Relaxed surfaces of Zr3ON3 (I-43m)

Miller indices refer to the conventional cell with roughly a = 9.1 Å. A slab's termination, or an adsorbate's site, needn't be the most stable one. Unless it was free, the lattice is the bulk crystal's, which may come from another functional.

A (100) slab with O added as an adsorbate (24 N, 9 O and 24 Zr atoms), relaxed in RPBE with the first 28 atoms held:
57
Lattice="9.2426 0 0 0 9.2426 0 0 0 22.4009" pbc="T T F"
O 7.585 1.657 5.752
O 1.657 7.585 5.752
Zr 3.425 3.425 6.527
Zr 5.818 5.818 6.527
Zr 5.845 1.053 6.568
N 3.667 1.154 6.577
Zr 8.19 3.397 6.568
N 5.685 3.558 6.578
N 1.154 3.667 6.577
N 8.088 5.576 6.577
N 3.558 5.685 6.578
Zr 1.053 5.845 6.568
N 5.576 8.088 6.577
Zr 3.397 8.19 6.568
N 3.497 3.497 8.595
N 5.745 5.745 8.595
N 5.699 1.144 8.721
Zr 5.783 3.46 8.738
N 8.099 3.544 8.721
N 1.144 5.699 8.721
Zr 3.46 5.783 8.738
N 3.544 8.099 8.721
Zr 3.444 1.11 8.797
Zr 1.11 3.444 8.797
Zr 8.133 5.798 8.797
Zr 5.798 8.133 8.797
O 1.398 1.398 9.05
O 7.845 7.845 9.05
O 6.007 3.248 10.832
O 3.235 6.041 10.867
Zr 8.065 3.5 11.096
Zr 1.171 5.772 11.093
Zr 8.055 8.109 11.144
N 5.79 8.225 11.06
N 3.505 1.019 11.175
Zr 1.076 1.155 11.169
Zr 5.825 1.198 11.174
N 1.075 3.496 11.169
N 8.14 5.76 11.167
N 8.098 1.163 11.334
Zr 3.676 8.019 11.316
N 1.099 8.108 11.345
N 5.664 1.119 13.219
N 8.151 8.05 13.247
N 1.005 1.112 13.327
Zr 3.58 1.235 13.327
N 8.28 3.509 13.341
Zr 1.238 3.6 13.316
Zr 7.991 5.7 13.333
N 0.928 5.798 13.311
Zr 1.184 8.026 13.393
N 3.366 8.333 13.397
Zr 8.091 1.345 13.603
O 2.969 3.002 14.097
Zr 6.205 8.303 14.108
O 6.384 6.333 14.404
O 7.236 0.319 15.215

A (100) slab with O added as an adsorbate (24 N, 9 O and 24 Zr atoms), relaxed in RPBE with the first 28 atoms held:
57
Lattice="9.2426 0 0 0 9.2426 0 0 0 22.4009" pbc="T T F"
O 7.585 1.657 5.752
O 1.657 7.585 5.752
Zr 3.425 3.425 6.527
Zr 5.818 5.818 6.527
Zr 5.845 1.053 6.568
N 3.667 1.154 6.577
Zr 8.19 3.397 6.568
N 5.685 3.558 6.578
N 1.154 3.667 6.577
N 8.088 5.576 6.577
N 3.558 5.685 6.578
Zr 1.053 5.845 6.568
N 5.576 8.088 6.577
Zr 3.397 8.19 6.568
N 3.497 3.497 8.595
N 5.745 5.745 8.595
N 5.699 1.144 8.721
Zr 5.783 3.46 8.738
N 8.099 3.544 8.721
N 1.144 5.699 8.721
Zr 3.46 5.783 8.738
N 3.544 8.099 8.721
Zr 3.444 1.11 8.797
Zr 1.11 3.444 8.797
Zr 8.133 5.798 8.797
Zr 5.798 8.133 8.797
O 1.398 1.398 9.05
O 7.845 7.845 9.05
O 6.018 3.225 10.825
O 3.244 5.999 10.831
Zr 1.139 1.069 11.15
Zr 5.758 1.175 11.106
N 1.082 3.511 11.146
Zr 8.068 3.485 11.106
Zr 8.173 8.104 11.15
N 5.731 8.161 11.146
N 3.513 1.082 11.153
N 8.161 5.731 11.153
Zr 1.183 5.83 11.153
N 1.149 8.093 11.175
Zr 3.414 8.06 11.153
N 8.118 1.125 11.289
N 5.77 0.979 13.273
N 1.043 1.162 13.277
Zr 3.604 1.246 13.315
Zr 1.242 3.543 13.294
N 8.264 3.473 13.273
Zr 7.997 5.639 13.315
N 0.933 5.715 13.282
Zr 5.7 8.001 13.294
N 8.08 8.201 13.277
N 3.527 8.31 13.282
Zr 8.068 1.174 13.386
Zr 1.225 8.019 13.832
O 3.035 3.028 14.018
O 6.215 6.208 14.018
O 1.121 8.121 15.615

A (100) slab (24 N, 8 O and 24 Zr atoms), relaxed in RPBE with the first 28 atoms held:
56
Lattice="9.2426 0 0 0 9.2426 0 0 0 22.4009" pbc="T T F"
O 7.585 1.657 5.752
O 1.657 7.585 5.752
Zr 3.425 3.425 6.527
Zr 5.818 5.818 6.527
Zr 5.845 1.053 6.568
N 3.667 1.154 6.577
Zr 8.19 3.397 6.568
N 5.685 3.558 6.578
N 1.154 3.667 6.577
N 8.088 5.576 6.577
N 3.558 5.685 6.578
Zr 1.053 5.845 6.568
N 5.576 8.088 6.577
Zr 3.397 8.19 6.568
N 3.497 3.497 8.595
N 5.745 5.745 8.595
N 5.699 1.144 8.721
Zr 5.783 3.46 8.738
N 8.099 3.544 8.721
N 1.144 5.699 8.721
Zr 3.46 5.783 8.738
N 3.544 8.099 8.721
Zr 3.444 1.11 8.797
Zr 1.11 3.444 8.797
Zr 8.133 5.798 8.797
Zr 5.798 8.133 8.797
O 1.398 1.398 9.05
O 7.845 7.845 9.05
O 6.02 3.223 10.852
O 3.223 6.02 10.852
Zr 5.732 1.177 11.106
Zr 8.065 3.511 11.107
Zr 1.178 5.731 11.106
Zr 3.511 8.065 11.106
N 3.478 1.077 11.181
Zr 1.16 1.16 11.163
N 1.077 3.478 11.181
N 8.166 5.765 11.181
Zr 8.083 8.082 11.163
N 5.765 8.165 11.181
N 8.119 1.123 11.302
N 1.124 8.119 11.302
N 5.775 0.955 13.324
N 1.064 1.063 13.325
Zr 3.567 1.223 13.334
N 8.289 3.467 13.324
Zr 1.223 3.567 13.334
Zr 8.02 5.676 13.334
N 0.955 5.776 13.324
Zr 5.675 8.019 13.334
N 8.18 8.179 13.325
N 3.467 8.288 13.324
Zr 8.047 1.195 13.373
Zr 1.196 8.047 13.372
O 2.965 2.964 14.147
O 6.278 6.278 14.147

A (100) slab with CO added as an adsorbate (1 C, 24 N, 9 O and 24 Zr atoms), relaxed in RPBE with the first 28 atoms held:
58
Lattice="9.2426 0 0 0 9.2426 0 0 0 22.4009" pbc="T T F"
O 7.585 1.657 5.752
O 1.657 7.585 5.752
Zr 3.425 3.425 6.527
Zr 5.818 5.818 6.527
Zr 5.845 1.053 6.568
N 3.667 1.154 6.577
Zr 8.19 3.397 6.568
N 5.685 3.558 6.578
N 1.154 3.667 6.577
N 8.088 5.576 6.577
N 3.558 5.685 6.578
Zr 1.053 5.845 6.568
N 5.576 8.088 6.577
Zr 3.397 8.19 6.568
N 3.497 3.497 8.595
N 5.745 5.745 8.595
N 5.699 1.144 8.721
Zr 5.783 3.46 8.738
N 8.099 3.544 8.721
N 1.144 5.699 8.721
Zr 3.46 5.783 8.738
N 3.544 8.099 8.721
Zr 3.444 1.11 8.797
Zr 1.11 3.444 8.797
Zr 8.133 5.798 8.797
Zr 5.798 8.133 8.797
O 1.398 1.398 9.05
O 7.845 7.845 9.05
O 6.034 3.222 10.843
O 3.225 6.01 10.851
Zr 1.158 1.158 11.145
Zr 5.68 1.195 11.146
Zr 8.086 3.454 11.099
Zr 1.165 5.728 11.06
Zr 3.513 8.044 11.107
N 3.454 1.054 11.195
N 1.096 3.48 11.152
N 8.158 5.748 11.172
Zr 8.065 8.142 11.19
N 5.748 8.213 11.184
N 8.148 1.136 11.348
N 1.105 8.105 11.288
N 5.779 1.115 13.265
N 8.356 3.472 13.31
Zr 1.275 3.613 13.305
Zr 8.014 5.664 13.293
N 0.973 5.776 13.297
N 8.196 8.088 13.314
N 3.418 8.228 13.31
N 1.101 1.071 13.358
Zr 3.435 1.178 13.384
Zr 1.18 7.948 13.362
Zr 5.584 7.915 13.44
Zr 8.227 1.276 13.523
O 6.183 6.133 14.015
O 2.997 2.975 14.134
C 5.972 0.604 14.534
O 6.91 1.155 15.281

A (100) slab with CO added as an adsorbate (1 C, 24 N, 9 O and 24 Zr atoms), relaxed in RPBE with the first 28 atoms held:
58
Lattice="9.2426 0 0 0 9.2426 0 0 0 22.4009" pbc="T T F"
O 7.585 1.657 5.752
O 1.657 7.585 5.752
Zr 3.425 3.425 6.527
Zr 5.818 5.818 6.527
Zr 5.845 1.053 6.568
N 3.667 1.154 6.577
Zr 8.19 3.397 6.568
N 5.685 3.558 6.578
N 1.154 3.667 6.577
N 8.088 5.576 6.577
N 3.558 5.685 6.578
Zr 1.053 5.845 6.568
N 5.576 8.088 6.577
Zr 3.397 8.19 6.568
N 3.497 3.497 8.595
N 5.745 5.745 8.595
N 5.699 1.144 8.721
Zr 5.783 3.46 8.738
N 8.099 3.544 8.721
N 1.144 5.699 8.721
Zr 3.46 5.783 8.738
N 3.544 8.099 8.721
Zr 3.444 1.11 8.797
Zr 1.11 3.444 8.797
Zr 8.133 5.798 8.797
Zr 5.798 8.133 8.797
O 1.398 1.398 9.05
O 7.845 7.845 9.05
O 6.013 3.23 10.849
O 3.22 6.022 10.851
Zr 5.762 1.182 11.119
Zr 8.061 3.48 11.119
Zr 1.175 5.733 11.108
Zr 3.509 8.068 11.108
N 3.486 1.074 11.168
Zr 1.118 1.16 11.161
N 1.073 3.483 11.177
N 8.169 5.756 11.168
Zr 8.083 8.124 11.161
N 5.759 8.169 11.177
N 8.121 1.122 11.257
N 1.12 8.123 11.298
N 5.755 0.963 13.319
N 1.095 1.062 13.314
Zr 3.562 1.228 13.316
N 8.28 3.487 13.32
Zr 1.224 3.568 13.336
Zr 8.014 5.68 13.316
N 0.956 5.775 13.311
Zr 5.674 8.018 13.336
N 8.18 8.147 13.314
N 3.468 8.286 13.311
Zr 8.034 1.208 13.447
Zr 1.187 8.055 13.374
O 2.977 2.983 14.119
O 6.259 6.266 14.119
C 8.222 1.006 15.879
O 8.348 0.868 17.015
